Relaxed crystal structures

KInF4 (Cmcm), relaxed in r2SCAN:
{"group": "Cmcm", "cell": {"a": 4.204, "b": 12.336, "c": 8.035}, "sites": [["K", "4c", 0, 0.273, 0.25], ["In", "4a", 0, 0, 0], ["F", "4b", 0, 0.5, 0], ["F", "4c", 0, 0.0514, 0.25], ["F", "8f", 0, 0.1588, 0.5625]]}

K2Zn3F8 (C2/m), relaxed in r2SCAN:
{"group": "C2/m", "cell": {"a": 12.369, "b": 6.318, "c": 5.343, "beta": 109.2}, "sites": [["K", "4i", 0.2749, 0, 0.8311], ["Zn", "2a", 0, 0, 0], ["Zn", "4h", 0, 0.2599, 0.5], ["F", "4i", 0.0911, 0, 0.403], ["F", "4i", 0.3981, 0, 0.5291], ["F", "8j", 0.0919, 0.218, 0.8822]]}

K2Mg3F8 (C2/m), relaxed in r2SCAN:
{"group": "C2/m", "cell": {"a": 12.355, "b": 6.201, "c": 5.255, "beta": 108.95}, "sites": [["K", "4i", 0.2746, 0, 0.8317], ["Mg", "2a", 0, 0, 0], ["Mg", "4h", 0, 0.2596, 0.5], ["F", "4i", 0.0874, 0, 0.4004], ["F", "4i", 0.4013, 0, 0.5335], ["F", "8j", 0.0896, 0.2177, 0.882]]}

K2PbF4 (Pbam), relaxed in r2SCAN:
{"group": "Pbam", "cell": {"a": 6.491, "b": 10.752, "c": 3.853}, "sites": [["K", "4g", 0.0642, 0.3168, 0], ["Pb", "2b", 0, 0, 0.5], ["F", "4g", 0.2309, 0.0433, 0], ["F", "4h", 0.1539, 0.7953, 0.5]]}

K2PbF4 (P21/c), relaxed in r2SCAN:
{"group": "P2_1/n", "cell": {"a": 6.514, "b": 7.409, "c": 11.44, "beta": 96.78}, "sites": [["K", "4e", 0.2922, 0.3596, 0.5467], ["K", "4e", 0.2871, 0.0926, 0.2369], ["Pb", "4e", 0.1955, 0.86, 0.6128], ["F", "4e", 0.1564, 0.0674, 0.4377], ["F", "4e", 0.0431, 0.6908, 0.7506], ["F", "4e", 0.4943, 0.6433, 0.6409], ["F", "4e", 0.1168, 0.664, 0.4708]]}
